Relaxed structures from a DFT study of these cases:
- bis(ethylcyclopentadienyl)ruthenium adsorbed on a full inhibitor layer of trimethoxy(phenyl)silane (bound by SiPh(OMe)3 → SiC8H11O2* + CH3O*; 1.1 per nm²) on bare TiN(100)
- the reaction [CH3O]* + Ru(EtCp)2 → EtCp* + [CH3O]Ru(EtCp) (Ru(EtCp)2 = bis(ethylcyclopentadienyl)ruthenium) at a full inhibitor layer of trimethoxy(phenyl)silane (bound by SiPh(OMe)3 → SiC8H11O2* + CH3O*; 1.1 per nm²) on bare TiN(100)
- bis(ethylcyclopentadienyl)ruthenium adsorbed on a full inhibitor layer of trimethoxy(phenyl)silane (bound by SiPh(OMe)3 → SiC8H11O2* + CH3O*; 1.1 per nm²), less one molecule per cell, on bare TiN(100)
- the reaction Ru(EtCp)2 → C14H17Ru* + H* (by C-H scission, on the surface's metal atoms; Ru(EtCp)2 = bis(ethylcyclopentadienyl)ruthenium) at a full inhibitor layer of trimethoxy(phenyl)silane (bound by SiPh(OMe)3 → SiC8H11O2* + CH3O*; 1.1 per nm²), less one molecule per cell, on bare TiN(100)
- the reaction [CH3O]* + Ru(EtCp)2 → EtCp* + [CH3O]Ru(EtCp)* (Ru(EtCp)2 = bis(ethylcyclopentadienyl)ruthenium) at a full inhibitor layer of trimethoxy(phenyl)silane (bound by SiPh(OMe)3 → SiC8H11O2* + CH3O*; 1.1 per nm²), less one molecule per cell, on bare TiN(100)

They can include metastable forms and reference structures, such as a clean host or a free molecule. Learned potentials proposed many of the starting structures, and made any amorphous part.

A slab (C32H46N80O6RuSi2Ti80), relaxed in r2SCAN+rVV10 with the first 80 atoms held:
247
Lattice="13.3585 0 0 0 13.3585 0 0 0 30" pbc="T T F"
N 0 0 6
N 6.679 0 6
Ti 4.676 0.668 6
Ti 11.355 0.668 6
N 2.672 1.336 6
N 9.351 1.336 6
Ti 0.668 2.004 6
Ti 7.347 2.004 6
N 5.343 2.672 6
N 12.023 2.672 6
Ti 3.34 3.34 6
Ti 10.019 3.34 6
N 1.336 4.008 6
N 8.015 4.008 6
Ti 6.011 4.676 6
Ti 12.691 4.676 6
N 4.008 5.343 6
N 10.687 5.343 6
Ti 2.004 6.011 6
Ti 8.683 6.011 6
N 0 6.679 6
N 6.679 6.679 6
Ti 4.676 7.347 6
Ti 11.355 7.347 6
N 2.672 8.015 6
N 9.351 8.015 6
Ti 0.668 8.683 6
Ti 7.347 8.683 6
N 5.343 9.351 6
N 12.023 9.351 6
Ti 3.34 10.019 6
Ti 10.019 10.019 6
N 1.336 10.687 6
N 8.015 10.687 6
Ti 6.011 11.355 6
Ti 12.691 11.355 6
N 4.008 12.023 6
N 10.687 12.023 6
Ti 2.004 12.691 6
Ti 8.683 12.691 6
Ti 0 0 8.112
Ti 6.679 0 8.112
N 4.676 0.668 8.112
N 11.355 0.668 8.112
Ti 2.672 1.336 8.112
Ti 9.351 1.336 8.112
N 0.668 2.004 8.112
N 7.347 2.004 8.112
Ti 5.343 2.672 8.112
Ti 12.023 2.672 8.112
N 3.34 3.34 8.112
N 10.019 3.34 8.112
Ti 1.336 4.008 8.112
Ti 8.015 4.008 8.112
N 6.011 4.676 8.112
N 12.691 4.676 8.112
Ti 4.008 5.343 8.112
Ti 10.687 5.343 8.112
N 2.004 6.011 8.112
N 8.683 6.011 8.112
Ti 0 6.679 8.112
Ti 6.679 6.679 8.112
N 4.676 7.347 8.112
N 11.355 7.347 8.112
Ti 2.672 8.015 8.112
Ti 9.351 8.015 8.112
N 0.668 8.683 8.112
N 7.347 8.683 8.112
Ti 5.343 9.351 8.112
Ti 12.023 9.351 8.112
N 3.34 10.019 8.112
N 10.019 10.019 8.112
Ti 1.336 10.687 8.112
Ti 8.015 10.687 8.112
N 6.011 11.355 8.112
N 12.691 11.355 8.112
Ti 4.008 12.023 8.112
Ti 10.687 12.023 8.112
N 2.004 12.691 8.112
N 8.683 12.691 8.112
N 6.683 0.007 10.237
Ti 4.665 0.642 10.206
N 2.675 1.338 10.237
N 9.35 1.338 10.248
Ti 0.663 1.989 10.218
Ti 7.364 2.027 10.226
N 5.343 2.665 10.239
N 12.016 2.669 10.244
Ti 9.995 3.331 10.226
Ti 3.343 3.354 10.228
N 1.335 4.006 10.235
Ti 6.022 4.68 10.223
Ti 12.691 4.669 10.223
N 4.013 5.341 10.24
N 10.687 5.341 10.233
Ti 2.016 6.019 10.227
Ti 8.674 5.982 10.208
N 6.677 6.681 10.233
N 13.356 6.677 10.234
Ti 4.662 7.341 10.244
Ti 11.351 7.348 10.2
N 2.673 8.022 10.237
N 9.352 8.011 10.232
Ti 0.681 8.676 10.224
Ti 7.344 8.678 10.216
N 5.344 9.346 10.231
N 12.027 9.35 10.229
Ti 3.354 10.03 10.221
Ti 10.026 10.034 10.219
N 1.333 10.689 10.234
N 8.01 10.692 10.234
Ti 5.986 11.362 10.212
Ti 12.674 11.373 10.224
N 10.687 12.026 10.225
Ti 2.024 12.685 10.214
Ti 8.703 12.702 10.233
N 0.005 13.356 10.241
Ti 11.348 0.665 10.25
N 8.011 4.008 10.268
N 4.008 12.022 10.261
Ti 2.68 1.362 12.232
Ti 5.377 2.66 12.222
Ti 12.074 2.766 12.23
Ti 1.33 4.003 12.226
Ti 10.664 5.357 12.221
Ti 6.787 6.657 12.218
Ti 13.343 6.658 12.227
Ti 9.364 8.047 12.217
Ti 12.049 9.331 12.219
Ti 5.396 9.456 12.217
Ti 1.332 10.693 12.212
Ti 8.017 10.677 12.214
Ti 0.102 13.338 12.243
Ti 6.665 13.322 12.219
N 4.679 0.678 12.341
Ti 9.228 1.403 12.286
N 10.032 3.348 12.344
N 6.007 4.684 12.347
Ti 3.958 5.215 12.276
N 8.7 6.034 12.343
Ti 2.54 8.056 12.272
N 3.344 10.021 12.342
Ti 10.654 11.879 12.265
N 0.667 2.003 12.374
N 7.322 1.998 12.391
N 3.339 3.316 12.408
N 12.686 4.683 12.4
N 1.995 6.009 12.366
N 11.351 7.344 12.381
N 0.646 8.686 12.402
N 7.349 8.682 12.373
N 10.019 9.991 12.396
N 12.701 11.349 12.363
N 6.031 11.362 12.354
N 2.004 12.693 12.363
N 8.675 12.687 12.368
Ti 8.006 4.029 12.514
Ti 3.977 12.037 12.492
N 11.362 0.672 12.605
N 4.692 7.357 12.557
Si 4.449 7.256 14.233
Si 11.101 0.449 14.267
O 8.092 4.165 14.429
O 4.113 12.062 14.412
O 4.154 5.642 14.494
O 2.993 8.018 14.483
O 10.758 12.186 14.463
O 9.733 1.328 14.569
H 12.932 5.439 14.83
H 2.795 10.052 14.835
H 6.064 12.606 14.843
H 9.467 5.655 14.861
H 12.82 9.345 14.946
H 10.066 3.983 15.017
H 4.851 0.527 15.058
H 5.049 10.007 15.124
H 8.8 11.876 15.065
H 13.299 12.133 15.067
H 5.512 4.263 15.22
C 9.179 4.627 15.154
C 5.014 12.799 15.156
C 12.613 0.814 15.255
C 5.77 7.957 15.308
C 2.611 9.1 15.34
H 9.926 10.519 15.287
C 0.217 13.149 15.336
C 9.817 11.597 15.357
H 3.781 3.923 15.526
C 4.546 4.7 15.49
H 10.474 8.147 15.522
C 5.816 9.346 15.525
C 12.987 2.112 15.621
H 8.254 2.282 15.588
H 12.267 2.923 15.561
H 6.849 6.099 15.597
H 1.558 8.957 15.565
C 1.523 0.068 15.73
C 8.875 1.396 15.713
H 2.273 12.644 15.716
H 8.241 0.509 15.761
H 1.895 6.357 15.825
C 6.818 7.165 15.803
C 13.175 5.555 15.879
C 12.423 9.165 15.938
C 0.923 2.386 16.047
C 1.874 1.368 16.079
H 8.952 4.654 16.233
C 11.179 8.533 16.245
H 4.95 12.541 16.226
H 1.191 3.396 16.335
H 3.183 9.068 16.267
C 6.85 9.91 16.263
H 2.891 1.586 16.384
C 1.054 6.028 16.417
H 6.862 10.98 16.437
H 10.018 11.914 16.385
H 4.619 5.186 16.467
C 7.848 7.737 16.54
H 9.473 1.471 16.625
C 7.855 9.106 16.786
H 11.313 4.833 16.898
H 8.645 7.106 16.915
C 12.32 5.215 16.973
Ru 12.767 7.328 17.063
C 13.057 9.507 17.172
H 0.646 10.013 17.286
H 8.654 9.549 17.369
H 3.519 7.155 17.506
C 11.052 8.493 17.671
C 0.974 5.978 17.848
C 13.035 5.477 18.181
H 10.232 8.071 18.233
H 2.47 8.309 18.329
C 12.219 9.088 18.25
C 3.014 7.371 18.45
C 2.059 6.254 18.841
H 2.628 5.327 18.992
H 12.665 5.322 19.184
H 3.785 7.512 19.209
H 12.335 11.506 19.567
C 12.461 9.342 19.702
H 1.595 6.483 19.805
H 0.178 9.315 19.898
H 10.808 10.724 19.975
C 11.887 10.692 20.14
H 12.013 8.538 20.292
H 12.075 10.876 21.199

A slab (C32H46N80O6RuSi2Ti80), relaxed in r2SCAN+rVV10 with the first 80 atoms held:
247
Lattice="13.3585 0 0 0 13.3585 0 0 0 30" pbc="T T F"
N 0 0 6
N 6.679 0 6
Ti 4.676 0.668 6
Ti 11.355 0.668 6
N 2.672 1.336 6
N 9.351 1.336 6
Ti 0.668 2.004 6
Ti 7.347 2.004 6
N 5.343 2.672 6
N 12.023 2.672 6
Ti 3.34 3.34 6
Ti 10.019 3.34 6
N 1.336 4.008 6
N 8.015 4.008 6
Ti 6.011 4.676 6
Ti 12.691 4.676 6
N 4.008 5.343 6
N 10.687 5.343 6
Ti 2.004 6.011 6
Ti 8.683 6.011 6
N 0 6.679 6
N 6.679 6.679 6
Ti 4.676 7.347 6
Ti 11.355 7.347 6
N 2.672 8.015 6
N 9.351 8.015 6
Ti 0.668 8.683 6
Ti 7.347 8.683 6
N 5.343 9.351 6
N 12.023 9.351 6
Ti 3.34 10.019 6
Ti 10.019 10.019 6
N 1.336 10.687 6
N 8.015 10.687 6
Ti 6.011 11.355 6
Ti 12.691 11.355 6
N 4.008 12.023 6
N 10.687 12.023 6
Ti 2.004 12.691 6
Ti 8.683 12.691 6
Ti 0 0 8.112
Ti 6.679 0 8.112
N 4.676 0.668 8.112
N 11.355 0.668 8.112
Ti 2.672 1.336 8.112
Ti 9.351 1.336 8.112
N 0.668 2.004 8.112
N 7.347 2.004 8.112
Ti 5.343 2.672 8.112
Ti 12.023 2.672 8.112
N 3.34 3.34 8.112
N 10.019 3.34 8.112
Ti 1.336 4.008 8.112
Ti 8.015 4.008 8.112
N 6.011 4.676 8.112
N 12.691 4.676 8.112
Ti 4.008 5.343 8.112
Ti 10.687 5.343 8.112
N 2.004 6.011 8.112
N 8.683 6.011 8.112
Ti 0 6.679 8.112
Ti 6.679 6.679 8.112
N 4.676 7.347 8.112
N 11.355 7.347 8.112
Ti 2.672 8.015 8.112
Ti 9.351 8.015 8.112
N 0.668 8.683 8.112
N 7.347 8.683 8.112
Ti 5.343 9.351 8.112
Ti 12.023 9.351 8.112
N 3.34 10.019 8.112
N 10.019 10.019 8.112
Ti 1.336 10.687 8.112
Ti 8.015 10.687 8.112
N 6.011 11.355 8.112
N 12.691 11.355 8.112
Ti 4.008 12.023 8.112
Ti 10.687 12.023 8.112
N 2.004 12.691 8.112
N 8.683 12.691 8.112
N 6.682 0.007 10.239
Ti 4.664 0.643 10.208
Ti 11.348 0.664 10.248
N 2.675 1.337 10.239
N 9.349 1.338 10.249
Ti 0.663 1.988 10.221
Ti 7.362 2.028 10.226
N 5.342 2.665 10.241
N 12.015 2.667 10.246
Ti 9.995 3.331 10.226
Ti 3.342 3.352 10.23
N 1.335 4.005 10.237
Ti 6.022 4.68 10.224
Ti 12.691 4.668 10.223
N 4.012 5.34 10.241
N 10.686 5.341 10.233
Ti 2.015 6.02 10.226
Ti 8.673 5.983 10.208
N 6.675 6.681 10.235
N 13.356 6.677 10.234
Ti 4.661 7.34 10.24
Ti 11.352 7.35 10.201
N 2.674 8.023 10.236
N 9.353 8.01 10.235
Ti 0.681 8.676 10.224
Ti 7.345 8.678 10.217
N 5.344 9.345 10.234
N 12.027 9.35 10.234
Ti 3.355 10.03 10.221
Ti 10.025 10.032 10.222
N 1.333 10.689 10.235
N 8.011 10.692 10.235
Ti 5.987 11.361 10.213
Ti 12.674 11.373 10.226
N 10.687 12.025 10.227
Ti 2.025 12.686 10.216
Ti 8.702 12.703 10.233
N 0.004 13.355 10.243
N 8.011 4.009 10.269
N 4.009 12.022 10.261
Ti 2.681 1.361 12.235
Ti 5.377 2.661 12.223
Ti 12.073 2.767 12.232
Ti 1.328 4.004 12.227
Ti 10.663 5.356 12.22
Ti 6.787 6.657 12.219
Ti 13.34 6.656 12.227
Ti 9.366 8.046 12.219
Ti 12.052 9.329 12.224
Ti 5.395 9.456 12.219
Ti 1.334 10.692 12.212
Ti 8.018 10.676 12.214
Ti 0.103 13.339 12.247
Ti 6.663 13.323 12.221
N 4.679 0.678 12.344
Ti 9.225 1.404 12.285
N 10.033 3.348 12.343
N 6.007 4.684 12.348
Ti 3.96 5.213 12.275
N 8.7 6.034 12.341
Ti 2.54 8.062 12.268
N 3.344 10.021 12.343
Ti 10.654 11.879 12.265
N 0.667 2.004 12.375
N 7.321 1.999 12.391
N 3.338 3.317 12.407
N 12.686 4.683 12.399
N 1.995 6.01 12.359
N 11.351 7.343 12.382
N 0.647 8.685 12.402
N 7.35 8.682 12.374
N 10.019 9.991 12.398
N 12.702 11.349 12.366
N 6.032 11.361 12.354
N 2.006 12.691 12.361
N 8.675 12.687 12.366
Ti 8.008 4.031 12.516
Ti 3.979 12.035 12.493
N 11.359 0.671 12.61
N 4.693 7.358 12.562
Si 4.434 7.253 14.235
Si 11.086 0.457 14.271
O 8.1 4.167 14.429
O 4.116 12.041 14.415
O 4.153 5.637 14.484
O 2.98 8.014 14.474
O 10.751 12.19 14.474
O 9.713 1.323 14.573
H 9.493 5.647 14.836
H 1.207 6.464 14.763
H 6.07 12.585 14.842
H 0.006 12.222 14.918
H 10.072 3.967 15.015
H 2.807 10.021 14.964
H 8.761 11.945 15.001
H 4.853 0.504 15.069
C 9.195 4.625 15.146
H 12.147 5.299 15.079
C 12.598 0.856 15.247
H 12.735 9.807 15.225
H 5.004 9.993 15.219
H 9.822 10.537 15.221
C 5.02 12.775 15.161
C 0.252 13.237 15.226
H 5.433 4.22 15.263
C 5.753 7.949 15.313
C 9.755 11.617 15.32
C 2.558 9.039 15.378
C 4.484 4.707 15.51
H 6.862 6.093 15.495
H 10.509 8.314 15.511
H 1.484 8.918 15.508
H 2.34 12.797 15.494
C 1.561 0.189 15.585
H 8.222 2.283 15.568
H 3.684 3.967 15.555
C 5.788 9.329 15.579
C 8.868 1.421 15.725
C 12.932 2.148 15.674
H 12.175 2.926 15.689
C 0.752 6.166 15.697
C 6.826 7.152 15.741
H 8.262 0.518 15.828
C 12.84 5.541 15.873
C 1.869 1.481 15.995
C 0.875 2.456 16.057
H 8.973 4.669 16.226
C 12.359 9.401 16.157
H 4.959 12.512 16.23
H 2.888 1.726 16.275
C 11.17 8.623 16.309
H 3.047 8.916 16.347
C 6.838 9.879 16.305
H 1.114 3.461 16.387
H 9.933 11.896 16.363
H 4.567 5.214 16.475
C 7.873 7.71 16.464
H 6.844 10.942 16.52
H 9.477 1.558 16.623
H 8.692 7.079 16.786
C 7.869 9.069 16.766
H 1.312 10.723 16.888
C 1.359 6.297 16.985
Ru 12.829 7.416 16.973
H 2.33 6.727 17.179
C 12.669 5.279 17.268
H 8.68 9.497 17.342
C 12.955 9.587 17.446
H 11.814 4.803 17.726
C 11.018 8.331 17.703
C 0.753 10.472 17.793
H 12.962 12.315 17.818
C 0.473 5.746 17.967
H 10.221 7.764 18.16
C 12.121 8.916 18.396
H 1.443 9.94 18.456
C 0.286 11.764 18.469
H 1.133 12.416 18.688
C 0.733 5.592 19.432
H 13.123 11.548 19.404
H 12.286 8.883 19.463
H 1.181 4.604 19.606
H 2.639 6.63 19.574
H 1.228 7.659 19.828
H 13.132 5.587 19.958
C 1.641 6.666 20.018
H 1.755 6.536 21.095

A slab (C18H28N80O6Si2Ti80), relaxed in r2SCAN+rVV10 with the first 80 atoms held:
214
Lattice="13.3585 0 0 0 13.3585 0 0 0 25" pbc="T T F"
N 0 0 6
N 6.679 0 6
Ti 4.676 0.668 6
Ti 11.355 0.668 6
N 2.672 1.336 6
N 9.351 1.336 6
Ti 0.668 2.004 6
Ti 7.347 2.004 6
N 5.343 2.672 6
N 12.023 2.672 6
Ti 3.34 3.34 6
Ti 10.019 3.34 6
N 1.336 4.008 6
N 8.015 4.008 6
Ti 6.011 4.676 6
Ti 12.691 4.676 6
N 4.008 5.343 6
N 10.687 5.343 6
Ti 2.004 6.011 6
Ti 8.683 6.011 6
N 0 6.679 6
N 6.679 6.679 6
Ti 4.676 7.347 6
Ti 11.355 7.347 6
N 2.672 8.015 6
N 9.351 8.015 6
Ti 0.668 8.683 6
Ti 7.347 8.683 6
N 5.343 9.351 6
N 12.023 9.351 6
Ti 3.34 10.019 6
Ti 10.019 10.019 6
N 1.336 10.687 6
N 8.015 10.687 6
Ti 6.011 11.355 6
Ti 12.691 11.355 6
N 4.008 12.023 6
N 10.687 12.023 6
Ti 2.004 12.691 6
Ti 8.683 12.691 6
Ti 0 0 8.112
Ti 6.679 0 8.112
N 4.676 0.668 8.112
N 11.355 0.668 8.112
Ti 2.672 1.336 8.112
Ti 9.351 1.336 8.112
N 0.668 2.004 8.112
N 7.347 2.004 8.112
Ti 5.343 2.672 8.112
Ti 12.023 2.672 8.112
N 3.34 3.34 8.112
N 10.019 3.34 8.112
Ti 1.336 4.008 8.112
Ti 8.015 4.008 8.112
N 6.011 4.676 8.112
N 12.691 4.676 8.112
Ti 4.008 5.343 8.112
Ti 10.687 5.343 8.112
N 2.004 6.011 8.112
N 8.683 6.011 8.112
Ti 0 6.679 8.112
Ti 6.679 6.679 8.112
N 4.676 7.347 8.112
N 11.355 7.347 8.112
Ti 2.672 8.015 8.112
Ti 9.351 8.015 8.112
N 0.668 8.683 8.112
N 7.347 8.683 8.112
Ti 5.343 9.351 8.112
Ti 12.023 9.351 8.112
N 3.34 10.019 8.112
N 10.019 10.019 8.112
Ti 1.336 10.687 8.112
Ti 8.015 10.687 8.112
N 6.011 11.355 8.112
N 12.691 11.355 8.112
Ti 4.008 12.023 8.112
Ti 10.687 12.023 8.112
N 2.004 12.691 8.112
N 8.683 12.691 8.112
N 6.681 0.005 10.236
Ti 4.663 0.641 10.208
N 2.676 1.337 10.235
N 9.349 1.339 10.24
Ti 0.665 1.99 10.213
Ti 7.361 2.027 10.222
N 5.342 2.665 10.238
N 12.016 2.67 10.239
Ti 9.995 3.333 10.226
Ti 3.343 3.352 10.23
N 1.336 4.007 10.233
Ti 6.022 4.683 10.225
Ti 12.691 4.669 10.221
N 4.013 5.341 10.243
N 10.686 5.342 10.234
Ti 2.018 6.019 10.226
Ti 8.673 5.984 10.211
N 6.676 6.681 10.233
N 13.356 6.677 10.235
Ti 4.662 7.343 10.247
Ti 11.35 7.349 10.199
N 2.673 8.022 10.239
N 9.352 8.011 10.234
Ti 0.682 8.675 10.223
Ti 7.345 8.677 10.217
N 5.344 9.346 10.235
N 12.027 9.35 10.232
Ti 3.354 10.029 10.221
Ti 10.025 10.033 10.222
N 1.333 10.689 10.235
N 8.01 10.692 10.235
Ti 5.984 11.36 10.214
Ti 12.674 11.373 10.222
N 10.687 12.026 10.23
Ti 2.025 12.684 10.215
Ti 8.703 12.702 10.233
N 0.005 13.355 10.237
Ti 11.35 0.667 10.255
N 8.011 4.009 10.266
N 4.007 12.021 10.263
Ti 2.68 1.363 12.232
Ti 5.376 2.659 12.22
Ti 12.079 2.772 12.227
Ti 1.33 4.003 12.225
Ti 10.663 5.356 12.223
Ti 6.788 6.659 12.22
Ti 13.344 6.652 12.226
Ti 9.365 8.049 12.223
Ti 12.052 9.33 12.221
Ti 5.393 9.454 12.223
Ti 1.331 10.692 12.213
Ti 8.018 10.678 12.216
Ti 0.104 13.342 12.236
Ti 6.662 13.32 12.219
N 4.678 0.675 12.347
Ti 9.225 1.404 12.274
N 10.033 3.349 12.342
N 6.007 4.684 12.348
Ti 3.959 5.216 12.28
N 8.7 6.031 12.35
Ti 2.54 8.059 12.275
N 3.339 10.019 12.347
Ti 10.654 11.882 12.269
N 0.668 2.005 12.356
N 7.319 1.995 12.382
N 3.339 3.317 12.407
N 12.688 4.685 12.399
N 1.996 6.008 12.365
N 11.352 7.343 12.381
N 0.646 8.685 12.405
N 7.35 8.684 12.369
N 10.02 9.994 12.405
N 12.702 11.35 12.362
N 6.028 11.36 12.357
N 2.004 12.691 12.363
N 8.675 12.689 12.373
Ti 8.004 4.023 12.509
Ti 3.973 12.032 12.501
N 11.362 0.677 12.581
N 4.686 7.359 12.566
Si 11.102 0.522 14.247
Si 4.446 7.254 14.244
O 8.064 4.106 14.424
O 4.09 12.039 14.426
O 9.694 1.344 14.53
O 4.184 5.635 14.513
O 2.98 7.992 14.499
O 10.842 12.256 14.472
H 9.601 5.433 14.832
H 6.062 12.513 14.837
H 0.066 12.414 15.037
H 4.893 0.468 15.1
H 5.698 4.344 15.099
H 2.77 9.963 15.102
C 0.278 0.102 15.242
C 12.594 1.046 15.193
H 9.951 3.723 15.165
C 9.157 4.482 15.189
H 7.022 6.143 15.185
C 5.026 12.733 15.172
C 5.818 7.955 15.264
H 8.197 0.215 15.418
H 12.113 3.142 15.418
C 2.519 8.955 15.447
H 4.985 9.956 15.417
H 9.229 11.411 15.439
C 1.588 0.49 15.521
H 8.014 1.992 15.473
C 12.896 2.389 15.463
C 4.738 4.723 15.462
C 6.975 7.187 15.491
H 1.437 8.845 15.526
H 10.759 10.521 15.543
H 2.385 13.112 15.493
C 8.719 1.165 15.561
H 4.031 3.901 15.57
C 5.833 9.311 15.632
C 10.309 11.516 15.557
C 1.864 1.829 15.774
C 0.841 2.777 15.758
H 2.883 2.131 15.987
H 1.064 3.82 15.957
C 8.09 7.748 16.105
H 8.868 4.638 16.241
H 4.969 12.456 16.237
H 8.971 7.142 16.277
C 6.947 9.863 16.256
H 4.876 5.216 16.427
H 2.976 8.776 16.423
H 9.2 1.184 16.543
C 8.068 9.079 16.506
H 10.535 12.005 16.509
H 6.933 10.906 16.55
H 8.928 9.502 17.012

A slab (C32H46N80O6RuSi2Ti80), relaxed in r2SCAN+rVV10 with the first 80 atoms held:
247
Lattice="13.3585 0 0 0 13.3585 0 0 0 30" pbc="T T F"
N 0 0 6
N 6.679 0 6
Ti 4.676 0.668 6
Ti 11.355 0.668 6
N 2.672 1.336 6
N 9.351 1.336 6
Ti 0.668 2.004 6
Ti 7.347 2.004 6
N 5.343 2.672 6
N 12.023 2.672 6
Ti 3.34 3.34 6
Ti 10.019 3.34 6
N 1.336 4.008 6
N 8.015 4.008 6
Ti 6.011 4.676 6
Ti 12.691 4.676 6
N 4.008 5.343 6
N 10.687 5.343 6
Ti 2.004 6.011 6
Ti 8.683 6.011 6
N 0 6.679 6
N 6.679 6.679 6
Ti 4.676 7.347 6
Ti 11.355 7.347 6
N 2.672 8.015 6
N 9.351 8.015 6
Ti 0.668 8.683 6
Ti 7.347 8.683 6
N 5.343 9.351 6
N 12.023 9.351 6
Ti 3.34 10.019 6
Ti 10.019 10.019 6
N 1.336 10.687 6
N 8.015 10.687 6
Ti 6.011 11.355 6
Ti 12.691 11.355 6
N 4.008 12.023 6
N 10.687 12.023 6
Ti 2.004 12.691 6
Ti 8.683 12.691 6
Ti 0 0 8.112
Ti 6.679 0 8.112
N 4.676 0.668 8.112
N 11.355 0.668 8.112
Ti 2.672 1.336 8.112
Ti 9.351 1.336 8.112
N 0.668 2.004 8.112
N 7.347 2.004 8.112
Ti 5.343 2.672 8.112
Ti 12.023 2.672 8.112
N 3.34 3.34 8.112
N 10.019 3.34 8.112
Ti 1.336 4.008 8.112
Ti 8.015 4.008 8.112
N 6.011 4.676 8.112
N 12.691 4.676 8.112
Ti 4.008 5.343 8.112
Ti 10.687 5.343 8.112
N 2.004 6.011 8.112
N 8.683 6.011 8.112
Ti 0 6.679 8.112
Ti 6.679 6.679 8.112
N 4.676 7.347 8.112
N 11.355 7.347 8.112
Ti 2.672 8.015 8.112
Ti 9.351 8.015 8.112
N 0.668 8.683 8.112
N 7.347 8.683 8.112
Ti 5.343 9.351 8.112
Ti 12.023 9.351 8.112
N 3.34 10.019 8.112
N 10.019 10.019 8.112
Ti 1.336 10.687 8.112
Ti 8.015 10.687 8.112
N 6.011 11.355 8.112
N 12.691 11.355 8.112
Ti 4.008 12.023 8.112
Ti 10.687 12.023 8.112
N 2.004 12.691 8.112
N 8.683 12.691 8.112
Ti 11.342 0.667 10.133
N 6.684 0.003 10.232
Ti 4.663 0.639 10.2
N 2.671 1.334 10.236
N 9.358 1.334 10.246
Ti 0.657 1.99 10.223
Ti 7.371 2.024 10.223
N 5.346 2.663 10.234
Ti 9.997 3.325 10.228
Ti 3.343 3.352 10.22
N 1.332 4.004 10.232
Ti 6.024 4.682 10.221
Ti 12.685 4.664 10.219
N 4.014 5.341 10.234
N 10.687 5.341 10.235
Ti 2.017 6.018 10.224
Ti 8.678 5.986 10.208
N 6.679 6.681 10.232
N 13.356 6.676 10.232
Ti 4.664 7.343 10.249
Ti 11.352 7.356 10.205
N 2.671 8.022 10.246
N 9.356 8.017 10.236
Ti 0.68 8.684 10.229
Ti 7.348 8.678 10.216
N 5.343 9.346 10.241
N 12.028 9.354 10.231
Ti 3.347 10.03 10.23
Ti 10.036 10.04 10.234
N 1.33 10.69 10.241
N 8.013 10.693 10.235
Ti 5.981 11.357 10.21
Ti 12.673 11.369 10.235
Ti 2.022 12.677 10.214
Ti 8.71 12.704 10.23
N 13.353 0 10.256
N 12.012 2.661 10.251
N 8.014 4.008 10.265
N 4.004 12.02 10.267
N 10.693 12.035 10.25
Ti 2.678 1.355 12.222
Ti 5.38 2.655 12.212
Ti 12.058 2.749 12.245
Ti 1.323 4.001 12.216
Ti 10.668 5.349 12.224
Ti 13.338 6.643 12.218
Ti 6.79 6.66 12.217
Ti 9.369 8.052 12.224
Ti 12.056 9.339 12.239
Ti 5.392 9.453 12.231
Ti 1.328 10.707 12.245
Ti 8.022 10.683 12.213
Ti 6.666 13.318 12.209
N 4.678 0.679 12.332
Ti 9.217 1.392 12.297
N 10.029 3.34 12.347
N 6.01 4.682 12.341
Ti 3.961 5.203 12.265
N 8.702 6.038 12.34
Ti 2.545 8.058 12.279
N 6.03 11.358 12.349
Ti 10.664 11.905 12.309
Ti 0.074 13.34 12.25
N 0.672 2.003 12.381
N 7.321 1.994 12.377
N 3.341 3.311 12.395
N 12.683 4.673 12.399
N 1.996 6.001 12.363
N 11.355 7.342 12.383
N 0.653 8.676 12.382
N 7.351 8.685 12.376
N 3.341 10.015 12.36
N 10.023 10.01 12.406
N 12.694 11.361 12.373
N 1.991 12.702 12.373
N 8.679 12.685 12.353
Ti 8.014 4.027 12.503
Ti 3.981 12.036 12.51
N 4.69 7.355 12.581
N 11.432 0.72 12.884
Si 4.436 7.171 14.246
O 8.1 4.152 14.409
O 4.165 12.093 14.398
Si 10.904 0.515 14.468
O 9.383 1.203 14.499
O 4.198 5.543 14.498
O 2.937 7.842 14.546
H 11.764 9.715 14.639
O 10.681 12.214 14.589
H 0.056 2.068 14.653
H 13.147 8.626 14.702
H 1.88 10.266 14.684
H 9.62 5.497 14.817
H 1.351 6.559 14.904
H 6.148 12.427 14.874
H 5.075 0.485 15.014
H 5.79 4.314 15.027
H 8.69 11.806 15.018
H 7.554 1.87 15.09
H 10.018 3.786 15.1
C 5.12 12.748 15.147
C 9.204 4.526 15.159
H 7.068 6.185 15.21
C 5.738 7.903 15.327
C 12.507 9.258 15.32
H 9.839 10.477 15.262
H 4.147 3.739 15.45
C 4.803 4.609 15.397
C 1.234 10.821 15.361
C 9.695 11.551 15.373
C 8.414 1.372 15.532
C 2.017 7.226 15.46
C 6.933 7.204 15.572
H 4.722 9.802 15.576
C 12.992 2.019 15.654
H 11.192 7.623 15.816
C 5.624 9.228 15.781
H 2.48 12.612 15.787
H 8.121 0.404 15.947
C 11.834 1.268 15.888
C 13.323 10.383 15.869
H 1.462 8.016 15.963
C 1.577 12.057 15.989
H 8.937 4.652 16.22
H 2.552 6.633 16.207
H 4.992 12.536 16.221
H 8.821 2.005 16.322
C 7.968 7.8 16.284
C 11.762 8.4 16.331
H 4.901 5.055 16.39
H 9.792 11.821 16.429
H 1.174 3.264 16.481
H 8.878 7.246 16.48
C 6.663 9.817 16.494
C 0.277 2.69 16.689
C 7.826 9.1 16.757
C 12.904 11.356 16.832
H 11.063 8.992 16.928
H 6.56 10.835 16.852
C 0.534 12.385 16.903
H 12.462 7.925 17.021
C 11.347 1.205 17.202
H 8.623 9.554 17.335
H 10.457 0.627 17.43
H 3.515 8.461 17.404
H 11.982 11.333 17.395
Ru 1.43 10.517 17.523
H 0.498 13.256 17.538
C 13.134 2.618 17.983
C 2.952 9.06 18.101
C 11.989 1.87 18.24
H 4.215 10.897 18.273
H 1.175 7.784 18.582
C 3.33 10.353 18.569
C 1.712 8.71 18.724
H 0.276 3.138 18.792
H 11.918 9.559 19.084
H 11.598 1.805 19.248
C 2.324 10.799 19.479
C 1.316 9.787 19.583
H 12.459 8.056 19.823
C 12.262 9.112 20.017
H 2.309 11.747 19.997
C 0.148 9.829 20.52
H 13.271 10.877 20.73
H 11.456 9.168 20.751
H 0.457 9.39 21.477
